Relaxed surfaces of BaSrSi3O8 (P21/c)

Miller indices refer to the conventional cell with roughly a = 12.5 Å, b = 4.6 Å, c = 13.7 Å, beta = 99.5°. A slab's termination, or an adsorbate's site, needn't be the most stable one. Unless it was free, the lattice is the bulk crystal's, which may come from another functional.

A (001) slab (4 Ba, 32 O, 12 Si and 4 Sr atoms), relaxed in r2SCAN:
52
Lattice="4.6177 0 0 0 12.5283 0 0 0 28.1441" pbc="T T F"
Ba 3.619 0.328 8.121
O 0.996 8.765 8.293
O 1.138 1.915 8.496
O 1.248 11.468 8.457
Sr 3.63 7.424 8.724
O 1.124 6.102 9.006
Si 1.372 10.038 9.153
O 2.94 9.789 9.724
Si 1.501 2.319 9.971
O 3.097 2.012 10.267
Si 1.503 5.439 10.376
O 1.26 3.838 10.506
O 3.086 5.788 10.707
O 0.63 9.997 10.684
O 3.612 12.108 10.735
Si 3.719 10.495 11
O 0.787 1.435 11.174
Si 3.828 1.07 11.4
O 0.778 6.069 11.725
Si 3.811 5.895 12.207
O 3.28 10.118 12.467
O 3.415 1.252 12.907
Sr 1.272 8.554 12.873
O 3.451 7.261 12.958
O 3.599 4.623 13.159
Ba 1.338 3.043 13.508
Ba 3.28 11.73 14.636
O 1.019 10.151 14.985
O 1.202 0.993 15.237
O 1.167 7.512 15.187
Sr 3.346 6.22 15.271
O 1.338 4.656 15.678
Si 0.806 8.879 15.937
O 3.84 8.704 16.419
Si 0.79 1.175 16.744
O 3.83 0.81 16.97
Si 0.899 4.279 17.144
O 1.006 2.665 17.409
O 1.532 8.986 17.437
O 3.988 4.776 17.46
O 3.357 10.935 17.638
Si 3.115 9.334 17.768
O 1.521 0.234 17.877
Si 3.116 12.454 18.173
O 1.677 4.985 18.42
Si 3.246 4.735 18.991
O 3.494 8.672 19.138
Sr 0.988 7.349 19.42
O 3.48 0.33 19.648
O 3.369 3.305 19.687
O 3.622 6.009 19.851
Ba 0.999 1.917 20.023

A (100) slab (4 Ba, 32 O, 12 Si and 4 Sr atoms), relaxed in r2SCAN with the first 20 atoms held:
52
Lattice="4.6177 0 0 0 13.6593 0 0 0 27.565" pbc="T T F"
O 3.36 3.053 11.699
O 3.566 9.883 11.699
Ba 3.307 5.961 12.005
Ba 3.62 12.791 12.005
Si 3.09 2.649 13.262
Si 3.837 9.479 13.262
O 1.495 2.93 13.514
O 0.813 9.76 13.514
O 3.477 1.191 13.721
O 3.45 8.021 13.721
O 1.168 5.638 13.844
O 1.141 12.468 13.844
O 3.804 3.899 14.051
O 3.122 10.729 14.051
Si 0.781 4.181 14.303
Si 1.528 11.01 14.303
Ba 0.998 0.869 15.56
Ba 1.311 7.698 15.56
O 1.051 3.777 15.866
O 1.257 10.606 15.866
O 1.152 5.329 7.998
O 1.156 12.159 7.998
Sr 1.048 0.695 8.788
Sr 1.261 7.525 8.788
O 3.868 4.136 9.45
Si 0.823 4.636 9.37
O 3.058 10.965 9.45
Si 1.486 11.466 9.37
O 3.438 1.37 9.609
O 3.489 8.2 9.609
O 1.545 3.149 9.706
O 0.764 9.979 9.706
Si 3.113 2.861 10.09
Si 3.813 9.691 10.09
O 1.067 5.709 10.581
O 1.242 12.538 10.581
O 3.376 1.121 16.984
O 3.55 7.951 16.984
Si 0.804 3.968 17.475
Si 1.505 10.798 17.475
O 3.854 3.681 17.859
O 3.072 10.51 17.859
O 1.129 5.459 17.956
O 1.18 12.289 17.956
O 1.559 2.694 18.115
O 0.749 9.524 18.115
Si 3.132 2.194 18.195
Si 3.795 9.023 18.195
Sr 3.357 6.134 18.777
Sr 3.569 12.964 18.777
O 3.461 1.5 19.567
O 3.465 8.33 19.567

A (11-1) slab (12 Ba, 96 O, 36 Si and 12 Sr atoms), relaxed in r2SCAN with the first 56 atoms held:
156
Lattice="13.3522 0 0 -3.7036 13.935 0 0 0 28.1128" pbc="T T F"
Ba -1.325 7.455 11.834
O 0.214 9.641 11.794
O 6.241 6.505 12.13
Ba 7.78 8.691 12.089
O 2.148 0.169 12.231
Sr 3.523 2.437 12.41
O 5.991 3.757 12.378
O 9.183 11.25 12.497
O 11.234 2.513 12.649
Si 11.3 4.088 12.685
Si 4.296 10.26 12.742
Si -0.289 13.266 12.745
O -0.574 4.787 12.766
O 1.833 5.756 12.81
O 2.915 9.458 12.812
Si 6.454 5.206 13.001
O 4.143 11.892 13.078
O 4.554 0.301 13.309
O 9.636 7.212 13.344
O 8.011 4.994 13.439
Ba -0.163 0.966 13.645
Si 0.85 4.667 13.552
O 5.444 9.505 13.568
O 1.344 3.174 13.687
Sr 3.909 7.347 13.807
O -0.654 11.993 13.767
O 10.472 4.672 13.973
Si 9.302 5.823 14.011
Si 8.908 11.429 14.102
O 7.738 12.58 14.14
O 5.512 5.259 14.346
Sr 0.949 9.905 14.306
O 7.217 0.144 14.425
Ba 8.725 2.351 14.467
O -0.586 7.747 14.545
Si 4.007 12.585 14.561
O -3.154 12.258 14.674
O 4.007 3.017 14.804
O 8.574 10.04 14.768
O 0.714 5.36 15.035
Si -1.596 12.046 15.112
O 1.943 7.794 15.301
O 3.025 11.496 15.303
O 5.432 12.466 15.347
Si 5.147 3.986 15.368
Si 0.562 6.992 15.371
Si 6.91 13.165 15.428
O 10.68 0.804 15.464
O 9.027 6.003 15.616
Sr 5.038 0.88 15.702
O -1.134 13.495 15.735
O 6.413 3.148 15.882
Ba 10.43 8.561 16.023
O -1.383 10.747 15.983
O 4.644 7.611 16.319
Ba 6.183 9.797 16.279
O 7.378 2.79 7.998
O 7.584 5.59 8.207
Ba 9.036 7.836 8.152
O 10.449 9.945 8.182
Sr 5.234 1.795 8.427
O 1.32 3.798 8.421
O -0.059 13.261 8.359
Si 7.917 4.104 8.696
O 4.065 4.168 8.665
O 4.114 8.652 8.72
Si -0.099 3.267 8.873
O 5.696 10.931 8.913
O -0.468 1.776 9.033
O 9.58 3.945 9.04
Si 5.435 9.346 9.136
Si 1.099 12.5 9.056
O 12.16 4.345 9.173
Si 2.749 3.595 9.333
O 2.464 13.182 9.303
O 10.66 6.477 9.403
O 6.675 8.463 9.526
O 0.911 10.94 9.535
Sr 5.478 6.066 9.646
O 2.849 2.055 9.74
Si 10.688 4.947 9.691
Si 10.364 10.295 9.71
Ba -2.313 13.841 9.656
O 9.353 11.624 9.915
O 7.225 4.103 10.238
O -1.609 11.041 10.341
Ba 10.303 1.377 10.408
Sr 2.318 8.837 10.363
Si 5.627 11.647 10.409
O 0.955 6.798 10.545
O 5.165 13.137 10.51
O 9.924 9.065 10.642
O 5.667 1.878 10.744
O 2.346 4.396 10.73
Si -0.116 10.893 10.881
O 4.677 10.414 11.089
O 7.053 11.385 11.143
Si 6.815 2.884 11.236
Si 2.148 5.968 11.191
O 3.527 6.784 11.153
Si 8.533 12.086 11.239
O 10.675 4.714 11.319
O 8.549 13.669 11.349
O 0.361 12.381 11.467
Sr 3.018 13.786 11.66
O 8.056 2.043 11.822
O 0.505 1.275 16.291
Sr 1.84 3.466 16.453
O 4.497 4.872 16.646
O 9.66 3.583 16.764
O 7.534 12.538 16.794
Si 1.746 0.433 16.877
Si 9.677 5.166 16.874
Si 2.71 11.284 16.922
O 11.157 5.867 16.97
O 0.18 6.838 17.024
O 1.33 10.468 16.959
Si 4.973 6.359 17.232
O 2.894 1.439 17.369
O 2.511 12.857 17.383
O 8.286 8.187 17.471
O -0.307 4.115 17.603
O 3.903 10.454 17.567
Ba 11.611 1.941 17.705
Si -0.769 5.605 17.704
O 6.467 6.211 17.772
Sr 2.54 8.415 17.75
O -2.367 13.15 17.875
O 8.857 5.628 18.197
O 5.713 1.263 18.373
Si 7.846 6.957 18.403
Si 7.522 12.305 18.422
Ba 7.171 3.411 18.457
Sr -0.62 11.186 18.467
O 3.947 6.313 18.577
O -1.818 8.789 18.587
O 7.55 10.775 18.709
O 2.394 4.07 18.81
Si 2.109 13.657 18.78
O 6.05 12.907 18.94
Si -0.577 7.906 18.977
O 9.029 1.541 19.08
Si 3.759 4.752 19.057
O 8.63 13.307 19.073
Si 8.66 0.051 19.24
O -0.838 6.322 19.199
O 0.744 8.6 19.393
Si -3.06 13.148 19.417
O 0.792 13.084 19.448
Sr 3.327 1.522 19.686
O 3.538 13.454 19.692
O 4.916 3.991 19.753
O 7.761 7.307 19.93
O -2.726 11.662 19.905
Ba 9.174 9.417 19.96
O 1.183 0.527 20.115

A (012) slab (12 Ba, 96 O, 36 Si and 12 Sr atoms), relaxed in r2SCAN with the first 56 atoms held:
156
Lattice="12.5283 0 0 -2.2452 16.3349 0 0 0 27.3455" pbc="T T F"
Sr 5.072 1.558 11.57
O 2.79 13.397 11.709
O 7.493 2.938 11.828
Sr 5.212 14.777 11.967
Sr 6.334 6.485 12.148
O -0.217 3.266 12.194
O 3.572 3.657 12.323
Ba -0.35 15.305 12.272
Ba 0.773 6.961 12.53
O 6.371 10.588 12.583
O 8.73 11.669 12.644
Si 7.141 12.038 12.665
O 9.853 3.385 12.814
O -1.339 11.048 12.757
Si 10.205 12.362 12.791
O 2.449 11.309 13.075
Si 8.263 3.538 13.151
O 7.885 8.387 13.172
O 6.378 0.305 13.308
Si 2.562 12.962 13.3
O 9.007 0.083 13.371
O 12.393 0.333 13.379
Si 11.328 3.772 13.407
O 5.255 8.408 13.402
O 11.27 8.485 13.402
O 3.519 0.696 13.511
Si 6.598 9.26 13.562
O 7.887 4.986 13.652
O 2.396 8.738 13.693
Si 3.685 4.464 13.784
O 6.764 13.028 13.835
O 11.541 5.24 13.944
O 5.028 5.316 13.944
Si -1.045 9.952 13.938
Si 7.721 0.762 14.045
O 3.905 13.419 14.037
O 10.419 13.392 13.966
O 1.276 13.642 13.974
O 2.398 5.337 14.174
Si 2.02 10.187 14.195
O 7.834 2.415 14.271
O 0.431 10.339 14.532
Si 0.078 1.362 14.554
O 11.623 2.676 14.589
Si 3.142 1.686 14.681
O 1.553 2.055 14.702
O 3.912 3.136 14.763
Ba 9.51 6.764 14.815
O 6.711 10.067 15.023
Ba 8.387 14.754 15.073
Sr 3.949 7.239 15.198
O 10.5 10.458 15.151
Sr 2.826 15.282 15.378
O 2.79 10.786 15.518
O 7.493 0.328 15.637
Sr 5.212 12.166 15.776
O 2.529 16.218 8.089
O 3.658 7.488 8.431
Sr 7.183 0.508 8.55
Ba 2.313 1.103 8.621
O 9.902 6.043 8.65
Sr 5.99 8.467 8.647
O 6.408 12.71 8.694
Ba 1.194 9.067 8.955
O -1.272 13.207 8.952
O 2.329 13.785 9.234
O 8.715 13.603 9.338
O 7.766 10.421 9.506
Si 2.448 15.428 9.487
O 6.344 2.438 9.584
Si 6.487 11.323 9.615
O 8.923 2.088 9.698
O 5.131 10.563 9.682
Si 7.162 13.729 9.695
Si 8.669 6.014 9.762
O 7.71 7.266 9.787
O -0.922 10.613 9.818
Si 10.165 14.023 9.838
O 0.316 2.26 9.857
O 3.439 2.835 9.91
O 7.863 4.632 9.874
Si 11.025 6.118 9.885
O 11.711 4.675 10.015
Si 3.688 7.092 9.986
O -0.585 7.398 10
O 6.684 15.183 10
O 2.347 11.157 10.06
Si -0.773 12.131 10.109
Si 7.705 3.015 10.164
O 10.379 15.507 10.256
O 3.808 15.777 10.327
O 3.907 5.495 10.404
Si 2.083 12.68 10.396
O 1.19 15.991 10.372
Si 0.241 3.62 10.648
O 5.018 7.766 10.633
O 2.42 7.783 10.744
Si 3.147 4.111 10.778
O 1.572 4.543 10.828
O 0.481 12.791 10.852
O 9.776 6.205 11.024
Ba 9.552 9.103 11.024
Ba 10.703 0.982 11.148
O 6.808 12.613 11.053
O 10.511 12.919 11.194
Sr 3.884 9.714 11.631
Sr 6.399 4.011 15.714
O 12.3 0.805 16.152
Ba -0.419 12.743 16.198
O 3.476 1.111 16.292
Ba 0.731 4.621 16.321
O 0.507 7.519 16.321
O 9.802 0.933 16.494
O 8.711 9.181 16.517
O 7.863 5.941 16.602
Si 7.136 9.613 16.567
O 5.265 5.958 16.713
Si 10.042 10.104 16.698
Si 8.2 1.044 16.949
O 6.376 8.229 16.941
O 6.848 14.068 16.973
O 4.23 14.282 17.018
O 10.187 14.552 17.09
Si 11.056 1.594 17.237
Si 2.578 10.71 17.182
O 7.936 2.567 17.286
O 10.868 6.326 17.346
O 11.1 9.049 17.33
O 1.354 14.876 17.346
Si 6.595 6.632 17.36
O 6.844 10.889 17.435
O 11.205 3.111 17.527
Si -0.742 7.606 17.46
O 2.42 9.092 17.471
O 9.967 11.464 17.489
Si -2.127 16.036 17.507
O 2.573 6.458 17.558
Si 1.614 7.71 17.583
O 1.36 11.636 17.647
Si 3.796 2.401 17.73
O 5.152 3.161 17.663
Si 0.876 16.33 17.65
O 2.517 3.303 17.839
O 3.939 11.286 17.762
Si 5.59 14.631 17.859
O 1.568 0.121 18.007
O 5.709 16.274 18.112
O 11.555 0.517 18.394
Ba 9.089 4.657 18.391
O 3.875 1.015 18.652
Sr 4.293 5.257 18.699
O 0.381 7.681 18.696
Ba 7.97 12.621 18.725
Sr 3.1 13.216 18.796
O 6.625 6.237 18.915
O 5.509 13.841 19.257

A (210) slab (12 Ba, 96 O, 36 Si and 12 Sr atoms), relaxed in r2SCAN with the first 52 atoms held:
156
Lattice="13.6593 0 0 2.0593 15.4275 0 0 0 27.5442" pbc="T T F"
O 12.467 9.974 12.246
Si 11.18 4.779 12.306
O 10.081 6.002 12.332
O 3.899 0.702 12.414
O 5.87 4.992 12.377
O 12.7 5.125 12.554
Si 4.35 5.132 12.779
Si 9.479 0.051 12.86
O 1.191 0.634 12.873
O 8.021 0.65 12.895
O 14.179 12.01 12.884
O 10.729 1.11 12.96
O 2.118 8.134 12.98
O 8.947 8.201 13.07
O 4.756 11.203 13.069
O 7.349 12.155 13.078
Sr 13.336 7.551 13.348
O 10.606 3.68 13.367
Si 13.039 11.015 13.414
Si 2.649 0.498 13.458
Ba 7.698 3.403 13.508
O 3.777 3.804 13.532
Sr 6.506 7.683 13.524
O 4.133 6.443 13.745
Si 9.509 6.827 13.661
Ba 0.869 3.59 13.758
O 11.586 11.749 13.8
Ba 14.85 14.602 13.786
Si 6.209 11.365 13.883
Sr 9.212 10.509 14.02
O 11.942 14.388 14.012
Ba 8.02 14.789 14.036
Si 11.01 2.266 14.086
Si 2.68 7.177 14.13
Sr 2.383 10.64 14.196
O 5.112 14.511 14.177
O 8.37 6.037 14.466
O 10.962 6.989 14.475
O 6.771 9.991 14.474
O 2.93 1.654 14.584
O 5.638 2.114 14.649
O 13.601 10.058 14.565
O 12.468 2.13 14.671
Si 4.181 2.714 14.685
O 1.54 6.182 14.66
Si 11.368 13.059 14.766
O 3.019 13.067 14.99
O 9.76 2.062 15.131
O 5.637 12.19 15.212
O 9.848 13.199 15.167
Si 4.539 13.412 15.238
O 3.251 8.218 15.298
O 2.98 2.132 8.252
O 5.822 2.846 8.418
O 6.112 13.18 8.591
O 9.952 3.377 8.696
Si 4.333 2.561 8.935
O 3.311 13.509 9.11
O 12.705 2.906 9.151
O 12.789 14.129 9.286
O 5.037 7.65 9.36
Si 11.208 2.793 9.544
O 1.987 5.826 9.488
O 8.932 5.813 9.483
Si 4.847 13.322 9.507
O 7.269 9.45 9.621
O 14.479 9.491 9.609
O 10.061 13.73 9.572
Ba 1.208 1.088 9.694
Ba 7.234 1.084 9.662
O 4.018 3.967 9.821
Sr 6.189 5.338 9.847
Si 9.215 4.327 9.857
Sr 13.468 5.109 9.92
O 11.749 9.552 9.851
O 10.743 1.31 10.023
O 4.656 1.367 10.091
Si 13.177 8.828 10.108
Ba 7.807 12.112 10.133
Ba 15.097 12.21 10.11
Si 11.487 13.507 10.103
Si 6.118 8.494 10.202
Si 2.653 4.66 10.367
Si 13.286 15.246 10.404
Sr 2.871 8.034 10.459
O 5.111 14.664 10.515
Sr 9.082 8.082 10.559
O 4.987 12 10.575
O 8.137 3.514 10.684
O 11.959 12.059 10.662
O 10.862 4.081 10.764
O 13.072 7.413 10.754
O 1.522 3.653 10.933
Si 4.374 0.049 10.987
O 14.69 14.97 10.998
O 6.878 7.392 11.147
Si 11.374 10.586 11.104
O 7.795 14.699 11.183
O 5.176 9.386 11.298
O 9.858 10.513 11.45
O 2.856 10.589 11.432
O 11.937 14.697 11.391
Si 4.424 10.82 11.507
O 3.288 5.541 11.63
O 12.431 12.651 15.914
Si 11.294 7.372 16.037
O 12.863 7.602 16.112
O 5.861 7.679 16.095
O 3.782 3.495 16.154
O 10.543 8.806 16.246
O 7.924 3.493 16.361
Si 4.345 7.606 16.44
O 8.841 10.8 16.398
O 1.028 3.222 16.546
Si 9.286 2.715 16.557
O 14.196 14.539 16.611
O 2.647 10.778 16.79
O 4.857 14.111 16.78
O 3.76 6.133 16.883
O 7.581 14.678 16.86
O 10.608 3.528 17.029
O 10.731 6.192 16.969
Sr 6.636 10.11 16.985
Si 2.433 2.946 17.141
Sr 12.848 10.158 17.085
Si 13.066 13.532 17.177
Si 9.601 9.698 17.342
Si 4.232 4.685 17.441
Ba 14.281 5.981 17.434
Ba 7.912 6.08 17.411
Si 2.541 9.364 17.436
O 9.003 1.397 17.453
O 2.917 1.454 17.521
Sr 2.251 13.083 17.625
O 3.97 8.64 17.693
Sr 9.53 12.854 17.697
Si 6.504 13.865 17.687
O 11.7 14.225 17.723
Ba 12.451 1.676 17.85
Ba 6.425 1.68 17.883
O 1.24 8.701 17.935
O 8.449 8.742 17.923
O 5.657 4.462 17.972
Si 10.872 4.87 18.037
Si 4.51 15.398 18
O 6.787 12.379 18.061
O 13.731 12.366 18.057
O 10.681 10.542 18.184
O 2.929 4.062 18.258
O 12.408 4.683 18.434
O 3.014 15.286 18.393
Si 9.326 0.203 18.609
O 5.766 14.815 18.849
O 9.606 5.012 18.953
O 9.897 15.346 19.126
O 10.68 0.633 19.292

A (210) slab (20 Ba, 160 O, 60 Si and 20 Sr atoms), relaxed in r2SCAN with the first 52 atoms held:
260
Lattice="13.6593 0 0 2.0593 15.4275 0 0 0 34.942" pbc="T T F"
O 12.467 12.738 15.945
Si 11.18 7.544 16.005
O 10.081 8.766 16.031
O 3.899 3.466 16.112
O 5.87 7.757 16.076
O 12.7 7.889 16.253
Si 4.35 7.897 16.477
Si 9.479 2.815 16.559
O 1.191 3.398 16.572
O 8.021 3.415 16.594
O 14.179 14.774 16.583
O 10.729 3.874 16.659
O 2.118 10.898 16.679
O 8.947 10.965 16.769
O 4.756 13.967 16.768
O 7.349 14.92 16.777
Sr 13.336 10.316 17.047
O 10.606 6.445 17.066
Si 13.039 13.779 17.113
Si 2.649 3.262 17.157
Ba 7.698 6.167 17.207
O 3.777 6.568 17.231
Sr 6.506 10.447 17.223
O 4.133 9.207 17.443
Si 9.509 9.591 17.36
Ba 12.791 1.938 17.485
Ba 0.869 6.354 17.457
O 11.586 14.513 17.499
Si 6.209 14.13 17.582
O 9.883 1.725 17.711
Ba 5.961 2.125 17.735
Sr 9.212 13.273 17.719
Si 11.01 5.031 17.785
Si 2.68 9.941 17.829
O 3.053 1.848 17.876
Sr 2.383 13.405 17.895
O 8.37 8.801 18.165
O 10.962 9.753 18.174
O 6.771 12.755 18.173
O 2.93 4.418 18.283
O 5.638 4.878 18.348
O 13.601 12.822 18.263
O 12.468 4.895 18.37
Si 4.181 5.478 18.383
O 1.54 8.946 18.359
Si 9.309 0.396 18.464
O 0.959 0.403 18.689
O 9.76 4.827 18.829
O 7.789 0.536 18.866
Si 2.479 0.749 18.937
O 5.637 14.954 18.911
O 3.251 10.982 18.997
O 2.988 2.161 8.28
O 5.78 2.93 8.386
O 5.979 13.246 8.641
O 9.809 3.456 8.682
Si 4.304 2.706 8.954
O 12.62 3.182 9.054
O 3.229 13.662 9.191
O 12.745 14.32 9.173
O 5.082 7.712 9.338
O 9.978 13.957 9.393
Si 11.143 2.947 9.472
O 7.317 9.527 9.548
Ba 7.187 1.22 9.6
Ba 1.101 1.273 9.573
O 8.786 5.874 9.569
O 1.959 6.056 9.628
Si 4.766 13.535 9.594
O 3.956 4.179 9.687
O 11.63 9.621 9.779
O 14.395 9.627 9.837
Si 9.099 4.376 9.889
Sr 6.126 5.511 9.929
Si 11.402 13.716 9.925
O 10.799 1.445 9.981
Sr 13.417 5.36 9.978
Si 6.105 8.655 10.149
Ba 7.736 12.234 10.054
Ba 15.008 12.324 10.124
O 4.641 1.67 10.263
Si 2.645 4.829 10.403
O 11.812 12.23 10.419
O 5.054 14.987 10.423
Si 13.252 15.361 10.361
Sr 2.844 8.239 10.458
Si 13.069 9.086 10.455
Sr 9.067 8.173 10.58
O 8.041 3.557 10.737
O 10.728 4.116 10.739
O 4.948 12.384 10.842
O 1.522 3.786 10.913
Si 11.245 10.777 10.888
Si 4.33 0.267 11.011
O 12.953 7.621 11.022
O 5.069 9.684 10.971
O 14.628 15.029 10.995
O 7.708 14.823 11.116
O 6.798 7.652 11.254
O 11.858 14.807 11.279
O 9.799 10.691 11.451
O 2.832 10.849 11.544
Si 4.408 11.041 11.543
O 3.384 5.588 11.687
O 12.55 10.223 11.874
Si 11.114 4.722 12.287
O 10.061 5.948 12.347
O 12.654 5.041 12.387
O 3.904 0.747 12.525
O 5.912 5.08 12.513
Si 9.439 0.037 12.832
O 8.01 0.657 12.852
O 10.71 1.057 12.941
Si 4.38 5.153 12.884
O 14.167 12.164 12.923
O 1.189 0.745 12.96
O 2.188 8.128 12.952
O 9.11 8.255 13.118
O 4.842 11.074 13.133
O 7.371 12.16 13.163
O 10.594 3.612 13.336
Si 13.095 11.061 13.299
Si 2.645 0.509 13.511
Ba 7.642 3.429 13.51
O 3.793 3.769 13.532
Sr 13.374 7.51 13.507
Sr 6.553 7.664 13.64
Ba 0.915 3.504 13.673
Si 9.563 6.831 13.674
O 11.621 11.675 13.76
Ba 14.934 14.667 13.8
O 4.143 6.4 13.925
Si 6.248 11.34 13.944
O 11.927 14.288 13.863
Ba 7.983 14.73 13.934
Si 10.996 2.213 14.084
Si 2.697 7.187 14.145
Sr 9.204 10.592 14.053
Sr 2.433 10.65 14.128
O 5.064 14.476 14.165
O 13.6 9.947 14.317
O 8.411 6.079 14.491
O 11.02 6.937 14.487
O 12.459 2.088 14.645
O 6.839 9.987 14.561
O 2.948 1.624 14.681
O 5.664 2.119 14.682
Si 4.195 2.689 14.703
O 1.513 6.218 14.656
Si 11.391 13.002 14.725
O 3.004 13.047 15.031
O 9.757 2.036 15.134
O 9.873 13.132 15.113
O 3.224 8.241 15.324
O 5.625 12.164 15.257
Si 4.531 13.388 15.251
O 10.435 0.052 19.618
Si 11.187 10.333 19.691
O 10.093 11.556 19.685
O 3.902 6.257 19.808
O 5.845 10.588 19.829
O 12.714 10.674 19.911
Si 9.464 5.604 20.239
Si 4.328 10.719 20.217
O 12.146 2.075 20.286
O 1.201 6.204 20.297
O 7.995 6.174 20.26
O 10.711 6.668 20.261
O 8.879 13.734 20.381
O 2.64 1.356 20.455
O 5.248 2.214 20.451
O 2.118 13.773 20.625
Si 10.963 1.106 20.797
O 10.655 9.244 20.777
Sr 13.286 13.07 20.814
Si 2.664 6.08 20.858
Sr 6.515 13.128 20.889
O 9.517 1.893 21.017
Ba 7.735 8.99 21.008
Si 9.471 12.38 20.998
Ba 14.444 9.053 21.142
O 3.791 9.433 21.079
O 4.097 12.046 21.182
Sr 7.107 0.629 21.302
Si 4.097 1.462 21.268
Ba 12.744 4.789 21.269
Sr 0.285 0.782 21.435
O 9.866 4.523 21.41
Ba 6.017 4.863 21.432
Si 11.014 7.784 21.431
O 3.065 4.681 21.606
Si 2.624 12.659 21.643
O 4.549 0.038 21.824
O 8.348 11.561 21.779
O 10.877 12.647 21.809
O 11.471 0.164 21.99
O 2.95 7.236 22.001
O 12.471 7.548 21.982
O 1.552 11.556 22.019
Si 9.279 3.14 22.058
O 5.649 7.636 22.09
Si 4.221 8.255 22.11
O 7.748 3.213 22.429
O 9.755 7.545 22.417
O 3.598 2.344 22.595
O 1.005 3.252 22.555
Si 2.545 3.57 22.655
O 3.169 13.497 23.068
O 10.275 2.704 23.255
Si 11.311 12.679 23.399
O 12.886 12.872 23.398
O 5.92 13.029 23.491
O 6.861 0.641 23.688
O 3.861 8.913 23.663
O 8.011 8.898 23.826
O 0.707 0.672 23.92
Si 9.329 8.026 23.931
O 14.75 8.691 23.946
O 12.137 4.506 24.028
O 10.649 14.036 23.971
O 10.771 11.336 24.1
Si 4.474 12.943 24.054
O 2.931 4.177 24.203
O 5.618 4.736 24.205
Sr 4.593 0.12 24.362
Sr 10.815 0.053 24.484
Si 11.014 3.464 24.539
O 10.665 8.734 24.519
O 3.907 11.49 24.523
Si 2.65 14.634 24.487
Si 2.466 8.36 24.58
O 9.018 6.623 24.679
Ba 14.37 11.397 24.818
Si 9.613 15.065 24.793
Ba 7.983 11.486 24.888
Sr 7.534 2.781 25.013
Sr 13.901 2.932 24.964
O 2.861 6.848 24.961
Si 4.317 10.004 25.016
Si 4.56 3.916 25.053
O 14.983 14.094 25.105
O 4.088 14.099 25.163
O 11.7 2.237 25.314
O 9.703 4.114 25.255
Ba 6.472 7.073 25.342
Si 10.953 10.185 25.348
O 4.873 2.419 25.373
Ba 12.558 7.02 25.369
O 8.402 14.194 25.394
Si 2.516 5.346 25.469
O 5.74 9.763 25.549
O 8.578 0.581 25.604
O 2.973 9.4 25.769
O 12.489 10.058 25.751
O 1.039 5.111 25.888
Si 9.355 5.586 25.988
O 3.85 4.837 26.26
O 9.739 10.475 26.3
O 7.879 5.363 26.556
O 10.672 6.132 26.662

A (10-2) slab (8 Ba, 64 O, 24 Si and 8 Sr atoms), relaxed in r2SCAN:
104
Lattice="4.6177 0 0 0 26.4933 0 0 0 31.4435" pbc="T T F"
O 3.497 6.317 9.009
O 3.429 19.563 9.009
Ba 1.487 4.707 9.22
Ba 0.822 17.954 9.22
O 3.552 3.49 10.065
O 3.374 16.737 10.065
Si 3.84 6.827 10.462
Si 3.087 20.073 10.462
O 0.817 7.181 10.566
O 1.492 20.427 10.566
O 3.106 8.139 11.105
O 3.821 21.385 11.105
Sr 3.566 10.711 11.197
Sr 3.36 23.957 11.197
Si 3.854 4 11.528
O 1.174 9.753 11.53
Si 3.072 17.247 11.528
O 1.134 22.999 11.53
O 3.511 5.638 11.565
O 3.415 18.885 11.565
Si 1.534 8.188 11.682
Si 0.775 21.435 11.682
O 0.843 3.902 11.839
O 1.466 17.149 11.839
O 3.285 12.903 11.943
O 3.642 26.15 11.943
O 3.135 3.476 12.879
O 3.791 16.723 12.879
O 1.358 7.654 13.173
O 0.951 20.9 13.173
Si 1.54 3.445 13.276
Si 0.768 16.691 13.276
O 1.142 1.903 13.526
Si 3.171 12.516 13.466
O 1.167 15.15 13.526
Si 3.755 25.763 13.466
O 3.54 10.943 13.636
O 3.387 24.19 13.636
O 1.651 12.604 14.136
O 0.658 25.851 14.136
Ba 3.576 6.247 14.363
Sr 1.07 9.902 14.353
Ba 3.351 19.493 14.363
Sr 1.239 23.149 14.353
O 1.245 4.453 14.475
O 1.064 17.699 14.475
O 2.977 0.248 14.577
Si 1.408 0.734 14.617
O 3.949 13.495 14.577
Si 0.901 13.981 14.617
O 3.578 8.632 15.356
O 3.348 21.879 15.356
O 1.04 1.206 16.087
O 1.269 14.453 16.087
Si 3.21 9.104 16.826
Si 3.717 22.351 16.826
O 1.64 9.59 16.867
O 0.668 22.836 16.867
O 3.373 5.385 16.969
O 3.554 18.632 16.969
Ba 1.042 3.591 17.081
Sr 3.378 13.182 17.091
Ba 1.267 16.838 17.081
Sr 3.548 26.429 17.091
O 3.96 10.48 17.307
O 2.967 23.727 17.307
O 1.231 12.142 17.807
O 1.078 25.388 17.807
O 3.476 7.935 17.918
O 3.451 21.181 17.918
Si 0.863 10.568 17.977
Si 1.446 23.815 17.977
Si 3.077 6.393 18.167
Si 3.849 19.64 18.167
O 3.26 2.184 18.271
O 3.667 15.431 18.271
O 1.483 6.362 18.564
O 0.826 19.608 18.564
O 0.976 10.181 19.5
O 1.333 23.428 19.5
O 3.775 5.936 19.604
O 3.152 19.182 19.604
Si 3.084 1.65 19.762
Si 3.843 14.896 19.762
O 3.443 0.085 19.914
O 1.107 4.2 19.878
Si 0.764 5.838 19.915
O 3.483 13.332 19.914
O 1.202 17.446 19.878
Si 1.545 19.084 19.915
Sr 1.257 12.374 20.247
Sr 1.052 25.62 20.247
O 1.512 1.699 20.339
O 0.797 14.946 20.339
O 3.8 2.657 20.878
O 3.126 15.904 20.878
Si 0.778 3.011 20.981
Si 1.531 16.258 20.981
O 1.065 6.348 21.378
O 1.244 19.594 21.378
Ba 3.13 5.13 22.224
Ba 3.796 18.377 22.224
O 1.12 3.521 22.435
O 1.189 16.768 22.435
